Relaxed structures: R-3m Bi2Te2Se(0001) on P21/c BaO2H2(001)

6 cells of Bi2Te2Se(0001) on 2 of BaO2H2(001), with [10-10] along [010]; the film is strained by +4.4% and +3.7% in the plane and −4.5% along its normal. The learned potential PET-MAD placed the film on the substrate, for up to three pairs of terminations. DFT then relaxed up to 6 Å on each side of the interface, with the rest of the substrate held and the rest of the film rigid, and the same atoms of each slab alone.

The interface (32 Ba, 36 Bi, 64 H, 64 O, 18 Se and 36 Te atoms), relaxed in r2SCAN+rVV10:
250
Lattice="0 7.7902 0 -13.3965 0 0 0 0 60.48" pbc="T T F"
Ba -13.1 3.865 7.032
Ba -6.402 3.865 7.032
H -9.771 4.012 7.202
H -3.072 4.012 7.202
O -10.565 3.449 7.299
O -3.867 3.449 7.299
H -10.984 5.718 7.295
H -4.286 5.718 7.295
O -8.314 5.296 7.49
O -1.615 5.296 7.49
O -7.405 1.445 7.59
O -0.707 1.445 7.59
Ba -9.963 0.975 7.662
Ba -3.265 0.975 7.662
O -11.582 6.317 7.762
O -4.884 6.317 7.762
H -13.259 1.226 8.019
H -6.561 1.226 8.019
H -8.896 5.841 8.039
H -2.198 5.841 8.039
H -10.381 6.612 8.94
H -3.683 6.612 8.94
H -8.11 2.004 9.363
H -1.412 2.004 9.363
O -11.903 1.167 9.511
O -5.205 1.167 9.511
O -9.555 6.791 9.458
Ba -6.839 6.752 9.53
O -2.856 6.791 9.458
Ba -0.141 6.752 9.53
H -12.308 2.044 9.61
H -5.61 2.044 9.61
H -7.277 3.701 9.673
H -0.579 3.701 9.673
O -13.042 3.96 9.698
O -6.344 3.96 9.698
O -8.757 2.253 10.045
O -2.059 2.253 10.045
Ba -10.438 4.277 10.199
Ba -3.74 4.277 10.199
Ba -10.16 0.403 11.58
Ba -3.462 0.403 11.58
O -11.893 6.209 11.736
O -5.195 6.209 11.736
O -7.55 0.046 12.092
O -0.852 0.046 12.092
H -8.307 6.041 12.087
H -1.609 6.041 12.087
H -13.338 7.479 12.116
H -6.64 7.479 12.116
Ba -7.064 2.765 12.229
Ba -0.365 2.765 12.229
O -8.687 5.148 12.214
O -1.988 5.148 12.214
H -12.49 5.743 12.349
H -5.791 5.743 12.349
O -11.094 2.829 12.436
O -4.396 2.829 12.436
H -10.279 2.742 12.99
H -3.581 2.742 12.99
H -7.395 5.048 13.414
H -0.696 5.048 13.414
O -13.278 4.962 13.968
O -6.58 4.962 13.968
H -11.883 2.047 14.055
H -5.184 2.047 14.055
O -8.987 2.642 14.19
O -2.289 2.642 14.19
Ba -10.61 5.025 14.175
Ba -3.912 5.025 14.175
H -11.034 0.311 14.288
H -4.336 0.311 14.288
H -9.366 1.75 14.317
H -2.668 1.75 14.317
O -10.123 7.744 14.311
O -3.425 7.744 14.311
O -12.489 1.574 14.656
O -5.791 1.574 14.656
Ba -7.519 7.395 14.878
Ba -0.821 7.395 14.878
Ba -7.209 3.5 16.148
Ba -0.511 3.5 16.148
O -8.937 5.469 16.37
O -2.239 5.469 16.37
O -11.303 3.849 16.715
O -4.605 3.849 16.715
H -10.392 4.206 16.738
H -3.694 4.206 16.738
H -12.06 5.645 16.709
H -5.362 5.645 16.709
O -12.439 6.537 16.837
O -5.741 6.537 16.837
Ba -10.816 1.13 16.851
Ba -4.118 1.13 16.851
H -9.544 5.943 16.972
H -2.846 5.943 16.972
O -8.148 1.067 17.058
O -1.45 1.067 17.058
H -7.334 1.153 17.612
H -0.635 1.153 17.612
H -11.147 6.637 18.037
H -4.449 6.637 18.037
O -10.332 6.724 18.591
O -3.634 6.724 18.591
H -8.937 1.848 18.677
H -2.239 1.848 18.677
O -12.74 1.253 18.812
O -6.041 1.253 18.812
Ba -7.665 6.66 18.798
Ba -0.966 6.66 18.798
H -13.119 2.146 18.94
H -6.421 2.146 18.94
H -8.089 3.584 18.911
H -1.39 3.584 18.911
O -7.178 3.941 18.934
O -0.48 3.941 18.934
O -9.537 2.299 19.298
O -2.836 2.294 19.304
Ba -11.261 4.297 19.434
Ba -4.569 4.282 19.463
Ba -10.984 0.404 20.842
Ba -4.292 0.36 20.822
O -5.976 6.168 20.948
O -12.643 6.154 20.992
O -8.318 0.042 21.317
H -9.092 5.972 21.349
H -7.412 7.47 21.288
H -0.757 7.496 21.339
O -1.694 7.752 21.284
H -2.438 5.86 21.424
Ba -7.866 2.825 21.506
Ba -1.158 2.774 21.507
O -9.481 5.09 21.474
O -11.899 2.917 21.559
O -5.179 2.856 21.599
O -2.841 4.993 21.593
H -13.297 5.824 21.634
H -6.539 5.795 21.651
H -11.091 2.696 22.092
H -4.338 2.659 22.08
H -8.133 5.086 22.811
H -1.456 5.013 22.966
H -12.483 1.848 23.144
H -5.808 1.927 23.096
O -3.117 2.252 23.249
O -9.86 2.373 23.185
Ba -11.412 4.887 23.293
O -7.278 5.16 23.276
O -13.076 1.149 23.445
Ba -4.729 4.754 23.447
O -0.592 5.178 23.383
O -6.338 1.391 23.704
H -10.321 1.676 23.674
H -3.747 1.687 23.717
H -11.591 0.051 23.823
O -4.228 7.252 23.792
O -10.736 7.363 23.78
H -4.997 0.066 23.856
Ba -8.202 7.595 23.92
Ba -1.671 7.602 23.917
Te -4.664 1.602 26.79
Te -9.148 1.677 26.922
Te -0.194 1.654 26.87
Te -11.348 5.548 26.936
Te -6.875 5.515 26.884
Te -2.449 5.468 26.903
Bi -2.463 2.836 28.531
Bi -6.855 2.891 28.539
Bi -4.658 6.804 28.517
Bi -11.384 2.988 28.607
Bi -9.107 6.871 28.585
Bi -0.208 6.86 28.573
Se -11.367 0.299 30.322
Se -2.414 0.324 30.331
Se -6.898 0.351 30.325
Se -9.131 4.22 30.327
Se -4.673 4.237 30.339
Se -0.181 4.239 30.342
Bi -9.127 1.628 32.103
Bi -4.662 1.628 32.103
Bi -0.196 1.628 32.103
Bi -11.36 5.523 32.103
Bi -6.894 5.523 32.103
Bi -2.429 5.523 32.103
Te -11.36 2.933 33.771
Te -6.894 2.933 33.771
Te -2.429 2.933 33.771
Te -9.127 6.828 33.771
Te -4.661 6.828 33.771
Te -0.196 6.828 33.771
Te -11.36 0.317 36.761
Te -6.894 0.317 36.761
Te -2.428 0.317 36.761
Te -9.127 4.212 36.761
Te -4.661 4.212 36.761
Te -0.196 4.212 36.761
Bi -9.127 1.622 38.429
Bi -4.662 1.622 38.429
Bi -0.196 1.622 38.429
Bi -11.36 5.517 38.429
Bi -6.894 5.517 38.429
Bi -2.429 5.517 38.429
Se -11.359 2.923 40.192
Se -6.894 2.923 40.192
Se -2.428 2.923 40.192
Se -9.127 6.818 40.192
Se -4.661 6.818 40.192
Se -0.196 6.818 40.192
Bi -11.36 0.329 41.958
Bi -6.894 0.329 41.958
Bi -2.429 0.329 41.958
Bi -9.127 4.224 41.958
Bi -4.662 4.224 41.958
Bi -0.196 4.224 41.958
Te -9.127 1.634 43.626
Te -4.661 1.634 43.626
Te -0.196 1.634 43.626
Te -11.36 5.529 43.626
Te -6.894 5.529 43.626
Te -2.429 5.529 43.626
Te -11.36 2.914 46.616
Te -6.894 2.914 46.616
Te -2.428 2.914 46.616
Te -9.127 6.809 46.616
Te -4.661 6.809 46.616
Te -0.196 6.809 46.616
Bi -11.36 0.324 48.284
Bi -6.894 0.324 48.284
Bi -2.429 0.324 48.284
Bi -9.127 4.219 48.284
Bi -4.662 4.219 48.284
Bi -0.196 4.219 48.284
Se -9.122 1.626 50.032
Se -4.657 1.626 50.032
Se -0.191 1.626 50.032
Se -11.355 5.521 50.032
Se -6.889 5.521 50.032
Se -2.424 5.521 50.032
Bi -11.356 2.931 51.804
Bi -6.89 2.931 51.804
Bi -2.425 2.931 51.804
Bi -9.123 6.826 51.804
Bi -4.657 6.826 51.804
Bi -0.192 6.826 51.804
Te -11.353 0.34 53.464
Te -6.887 0.34 53.464
Te -2.422 0.34 53.464
Te -9.12 4.235 53.464
Te -4.654 4.235 53.464
Te -0.189 4.235 53.464

The strained slab of R-3m Bi2Te2Se(0001) alone (36 Bi, 18 Se and 36 Te atoms), relaxed in r2SCAN+rVV10:
90
Lattice="0 7.7902 0 -13.3965 0 0 0 0 40.32" pbc="T T F"
Te -9.122 1.611 6.895
Te -4.655 1.614 6.894
Te -0.191 1.607 6.895
Te -11.351 5.503 6.893
Te -6.886 5.504 6.889
Te -2.423 5.505 6.893
Bi -11.355 2.914 8.553
Bi -6.892 2.917 8.554
Bi -2.423 2.916 8.553
Bi -9.119 6.809 8.553
Bi -4.657 6.811 8.552
Bi -0.19 6.808 8.554
Se -11.354 0.322 10.324
Se -6.887 0.322 10.325
Se -2.422 0.323 10.323
Se -9.125 4.216 10.325
Se -4.656 4.218 10.324
Se -0.191 4.217 10.324
Bi -9.127 1.624 12.071
Bi -4.661 1.624 12.071
Bi -0.196 1.624 12.071
Bi -11.359 5.519 12.071
Bi -6.894 5.519 12.071
Bi -2.428 5.519 12.071
Te -11.359 2.929 13.739
Te -6.894 2.929 13.739
Te -2.428 2.929 13.739
Te -9.126 6.824 13.739
Te -4.661 6.824 13.739
Te -0.195 6.824 13.739
Te -11.359 0.314 16.729
Te -6.894 0.314 16.729
Te -2.428 0.314 16.729
Te -9.126 4.209 16.729
Te -4.661 4.209 16.729
Te -0.195 4.209 16.729
Bi -9.127 1.619 18.397
Bi -4.661 1.619 18.397
Bi -0.196 1.619 18.397
Bi -11.359 5.514 18.397
Bi -6.894 5.514 18.397
Bi -2.428 5.514 18.397
Se -11.359 2.92 20.16
Se -6.893 2.92 20.16
Se -2.428 2.92 20.16
Se -9.126 6.815 20.16
Se -4.661 6.815 20.16
Se -0.195 6.815 20.16
Bi -11.359 0.326 21.926
Bi -6.894 0.326 21.926
Bi -2.428 0.326 21.926
Bi -9.127 4.221 21.926
Bi -4.661 4.221 21.926
Bi -0.196 4.221 21.926
Te -9.126 1.631 23.594
Te -4.661 1.631 23.594
Te -0.195 1.631 23.594
Te -11.359 5.526 23.594
Te -6.894 5.526 23.594
Te -2.428 5.526 23.594
Te -11.359 2.91 26.583
Te -6.894 2.91 26.583
Te -2.428 2.91 26.583
Te -9.126 6.806 26.583
Te -4.661 6.806 26.583
Te -0.195 6.806 26.583
Bi -11.359 0.32 28.252
Bi -6.894 0.32 28.252
Bi -2.428 0.32 28.252
Bi -9.127 4.215 28.252
Bi -4.661 4.215 28.252
Bi -0.196 4.215 28.252
Se -9.122 1.622 29.999
Se -4.656 1.622 29.999
Se -0.191 1.622 29.999
Se -11.354 5.518 29.999
Se -6.889 5.518 29.999
Se -2.424 5.518 29.999
Bi -11.355 2.927 31.772
Bi -6.89 2.927 31.772
Bi -2.424 2.927 31.772
Bi -9.122 6.823 31.772
Bi -4.657 6.823 31.772
Bi -0.191 6.823 31.772
Te -11.352 0.336 33.431
Te -6.887 0.336 33.431
Te -2.421 0.336 33.431
Te -9.12 4.231 33.431
Te -4.654 4.231 33.431
Te -0.189 4.231 33.431
